Relaxed surfaces of GdHfMgRb3O6 (C2)

Miller indices refer to the conventional cell with roughly a = 5.7 Å, b = 9.9 Å, c = 6.7 Å, beta = 106.5°. A slab's termination, or an adsorbate's site, needn't be the most stable one. Unless it was free, the lattice is the bulk crystal's, which may come from another functional.

A (001) slab (4 Gd, 4 Hf, 4 Mg, 24 O and 12 Rb atoms, net moment 28 μB), relaxed in r2SCAN:
48
Lattice="5.7937 0 0 0 10.0392 0 0 0 28.7992" pbc="T T F"
Rb 0.818 4.859 8.227
Rb 0.69 8.289 8.161
Rb 3.015 1.602 8.336
O 1.914 9.827 9.888
O 1.855 6.782 10.015
O 4.706 8.332 10.048
O 1.806 3.277 10.097
O 4.763 1.869 10.195
O 4.999 4.961 10.154
Gd 5.769 0.037 11.106
Gd 2.928 5.048 11.106
Hf 2.872 8.38 11.053
Mg 5.769 6.719 11.174
Hf 0.013 3.359 11.251
Mg 2.943 1.788 11.422
O 3.825 6.845 12.218
O 1.066 8.333 12.234
O 3.682 9.994 12.195
O 0.995 1.795 12.317
O 0.913 4.932 12.337
O 3.982 3.342 12.379
Rb 1.915 6.703 14.298
Rb 4.818 8.386 14.306
Rb 1.941 0.053 14.37
Rb 4.827 5.072 14.429
Rb 4.854 1.684 14.502
Rb 1.95 3.367 14.494
O 2.786 8.362 16.42
O 5.774 6.815 16.482
O 0.062 9.952 16.462
O 2.943 1.825 16.582
O 5.702 3.313 16.565
O 3.086 4.974 16.604
Mg 3.826 6.808 17.377
Hf 0.961 8.379 17.548
Mg 1 1.7 17.625
Gd 3.841 0.028 17.693
Hf 3.896 3.361 17.746
Gd 0.999 5.057 17.693
O 2.006 6.888 18.604
O 1.769 9.981 18.645
O 4.962 8.296 18.703
O 4.914 1.763 18.784
O 2.063 3.312 18.752
O 4.854 4.807 18.911
Rb 3.753 6.621 20.463
Rb 0.285 3.269 20.638
Rb 0.157 9.878 20.572

A (001) slab (2 Gd, 2 Hf, 2 Mg, 12 O and 6 Rb atoms, net moment 12.7 μB), relaxed in r2SCAN with the first 9 atoms held:
24
Lattice="5.7937 0 0 -2.8969 5.0196 0 0 0 26.6918" pbc="T T F"
Rb 1.936 0.04 12.292
Rb 4.833 1.664 12.292
Rb 1.936 3.322 12.292
O 2.913 1.802 14.414
O -0.111 3.294 14.4
O -2.783 4.942 14.408
Mg 0.975 1.67 15.517
Hf -1.922 3.347 15.517
Gd 0.975 5.017 15.517
O 1.747 3.382 8.201
O 2.072 0.104 8.311
O 4.579 2.051 8.469
Gd -0.025 0.129 8.943
Mg 2.68 1.838 9.07
Hf 0.057 3.565 9.197
O 0.911 1.817 10.35
O -1.88 3.368 10.327
O 0.967 4.906 10.478
O -0.978 1.797 16.721
O 2.061 3.307 16.727
O -1.051 4.932 16.725
Rb 0.012 0.025 18.659
Rb 2.884 1.661 18.654
Rb 0.031 3.329 18.659

A (131) slab (5 Gd, 5 Hf, 5 Mg, 30 O and 15 Rb atoms, net moment 35 μB), relaxed in r2SCAN with the first 12 atoms held:
60
Lattice="8.2306 0 0 -4.0903 9.1647 0 0 0 26.5693" pbc="T T F"
O -2.013 8.195 12.923
O 0.581 2.232 13.038
O -0.734 5.081 13.119
Gd 8.229 0.001 13.286
Rb 3.428 1.53 13.291
Hf -1.363 3.055 13.284
Rb 2.095 4.571 13.254
Mg 5.502 6.111 13.286
Rb 0.692 7.644 13.302
O 6.174 1.057 13.526
O 4.947 3.953 13.454
O 3.465 6.975 13.646
Rb 6.319 2.81 7.707
Rb 4.935 5.864 7.841
Rb 3.357 8.811 7.789
O 0.747 2.379 8.047
O 4.691 0.104 8.074
O 3.328 3.469 8.211
O 1.99 6.251 8.222
Gd 2.764 1.185 8.339
Hf 1.448 4.281 8.49
O -0.519 5.184 8.503
Mg 0.191 7.305 8.551
O -2.146 8.222 8.7
O 1.364 4.11 10.467
O 2.607 1.145 10.564
O -0.127 7.41 10.6
Rb 5.571 0.633 10.653
Rb 4.183 3.678 10.765
Gd -0.762 5.179 10.786
Rb 2.816 6.757 10.774
Hf -2.092 8.237 10.76
O 0.105 0.017 10.978
Mg 0.664 2.101 10.952
O -2.754 6.249 11.028
O -1.323 2.979 11.161
O 6.903 2.972 15.389
Mg 6.217 0.912 15.62
O 5.406 6.23 15.556
O 4.051 9.091 15.61
Gd 4.896 4.028 15.789
Hf 3.482 7.049 15.8
Rb -1.373 8.518 15.774
Rb 1.27 2.412 15.871
Rb -0.031 5.477 15.87
O 2.79 5.031 15.954
O 1.539 7.991 16.009
O 4.27 1.747 16.104
O 3.499 7.028 17.876
Mg 2.643 4.768 18.01
Hf 4.117 1.812 18.085
O 4.766 3.862 18.061
Gd 1.371 7.895 18.229
O -0.659 9.033 18.342
O 2.288 2.73 18.38
O 5.986 1.027 18.508
O 0.877 5.739 18.471
Rb 0.623 0.328 18.617
Rb -2.242 6.32 18.716
Rb -0.605 3.372 19.017

A (10-1) slab (5 Gd, 5 Hf, 5 Mg, 30 O and 15 Rb atoms, net moment 35 μB), relaxed in r2SCAN:
60
Lattice="7.5223 0 0 0 10.0392 0 0 0 26.5472" pbc="T T F"
Rb 3.696 3.336 7.816
Rb 3.686 6.67 7.765
Rb 3.655 9.998 8.026
O 6.123 8.213 8.127
O 6.122 1.811 8.15
O 6.134 5.137 8.258
Gd 7.472 0.065 8.376
O 1.35 5.115 8.487
O 1.418 8.21 8.513
Mg 7.325 3.435 8.567
Hf 7.451 6.686 8.556
O 1.569 1.67 8.675
O 7.493 6.745 10.522
O 0.106 0.06 10.572
O 0.09 3.226 10.597
Rb 5.14 8.379 10.732
Hf 1.541 1.669 10.76
Rb 5.226 1.69 10.76
Gd 1.583 4.989 10.792
Rb 5.164 4.962 10.776
Mg 1.552 8.386 10.784
O 2.891 0.046 10.937
O 2.959 3.2 11.019
O 2.995 6.764 11.15
O 1.491 1.717 12.896
O 1.544 8.242 13.024
O 1.609 5.086 13.094
Gd 2.982 0.005 13.274
Mg 2.982 3.323 13.274
Rb 6.743 3.348 13.274
Hf 2.982 6.704 13.274
Rb 6.743 6.704 13.274
Rb 6.743 9.99 13.274
O 4.355 5.086 13.453
O 4.42 8.242 13.524
O 4.472 1.717 13.651
O 2.969 6.764 15.397
O 3.005 3.2 15.528
O 3.073 0.046 15.61
Rb 0.738 1.69 15.787
Hf 4.423 1.669 15.787
Rb 0.799 4.962 15.772
Gd 4.381 4.989 15.755
Rb 0.824 8.379 15.815
Mg 4.411 8.386 15.763
O 5.874 3.226 15.95
O 5.858 0.06 15.975
O 5.993 6.745 16.025
O 4.394 1.67 17.872
Mg 6.161 3.435 17.98
Hf 6.035 6.686 17.991
O 4.545 8.21 18.034
O 4.613 5.115 18.06
Gd 6.014 0.065 18.171
O 7.351 5.137 18.29
O 7.364 1.811 18.397
O 7.363 8.213 18.42
Rb 2.308 9.998 18.522
Rb 2.268 3.336 18.731
Rb 2.277 6.67 18.782

A (130) slab (8 Gd, 8 Hf, 8 Mg, 48 O and 24 Rb atoms, net moment 56 μB), relaxed in r2SCAN with the first 30 atoms held:
96
Lattice="6.73 0 0 -1.7655 19.4484 0 0 0 27.4192" pbc="T T F"
Gd 0 0.001 12.286
Hf 0.827 3.241 12.283
Mg 1.655 6.484 12.286
Gd 2.482 9.726 12.286
Hf 3.31 12.965 12.283
Mg 4.137 16.209 12.286
O 0.044 5.096 12.969
O 2.526 14.82 12.969
O 5.969 2.055 13.059
O 1.722 11.78 13.059
O 0.838 8.365 13.194
O 3.32 18.089 13.194
Rb 3.365 0.876 13.737
Rb 4.192 4.11 13.724
Rb 5.02 7.326 13.682
Rb -0.883 10.6 13.737
Rb -0.055 13.834 13.724
Rb 0.772 17.05 13.682
O 1.611 2.982 14.243
O 4.093 12.706 14.243
O 2.472 6.409 14.372
O 4.954 16.133 14.372
O 3.243 9.45 14.463
O -1.005 19.174 14.463
Hf 1.655 8.21 15.149
Hf 4.137 17.934 15.149
Mg 0 1.729 15.152
Gd 0.827 4.97 15.152
Mg 2.482 11.453 15.152
Gd 3.31 14.694 15.152
Rb 5.299 10.524 6.946
Rb 3.959 4.066 7.042
Rb 1.14 17.162 7.428
O 4.586 12.417 8.539
O 2.208 2.829 8.565
O 3.148 6.213 8.596
O -0.947 15.983 8.7
O -0.346 18.956 8.743
O 3.945 9.294 8.763
Gd 4.189 14.404 9.36
Mg 1.045 1.415 9.524
Gd 1.629 4.732 9.524
O 3.203 16.605 9.535
Hf 5.003 17.693 9.508
Hf 2.644 7.968 9.557
Mg 3.403 11.175 9.628
O 1.728 9.822 10.115
O 5.936 0.094 10.159
O 0.955 6.845 10.226
Rb 4.267 2.292 10.448
O 0.002 3.406 10.38
Rb 0.013 12.052 10.381
O 2.517 13.112 10.367
Rb -0.784 8.867 10.611
Rb 1.644 18.584 10.639
Rb 5.11 5.627 10.653
Rb 0.845 15.302 10.659
O 3.363 7.727 11.379
O -1.121 17.365 11.378
O 1.674 1.413 11.523
O 4.838 14.31 11.487
O 2.415 4.5 11.561
O 4.157 11.162 11.556
O 5.248 0.411 15.915
O 0.036 6.996 15.886
O 0.854 10.056 15.913
O 2.504 16.773 15.889
O 1.599 13.34 16.007
O 6.021 3.445 16.119
Rb 3.335 2.613 16.733
Rb -0.955 12.219 16.789
Rb 0.715 18.816 16.837
Rb 4.948 9.041 16.866
Rb -0.201 15.594 16.899
Rb 4.096 5.832 17.12
O 2.413 7.954 17.084
O 4.861 17.669 17.089
O 3.242 11.352 17.207
O 1.588 4.7 17.261
O 4.106 14.287 17.257
Mg 0.742 6.67 17.804
Hf 2.415 13.192 17.801
Mg 3.016 16.558 17.894
Gd 5.905 0.192 18.03
O 1.075 1.691 18.035
Hf -0.037 3.46 18.004
Gd 1.545 9.894 18.003
O 1.871 14.992 18.636
O 5.177 2.268 18.713
O 6.247 5.239 18.837
O 0.219 8.345 18.838
O 1.089 12.048 18.849
O 2.605 18.338 18.811
Rb 3.065 1.096 20.018
Rb 0.031 14.038 20.243
Rb 5.753 6.999 20.65
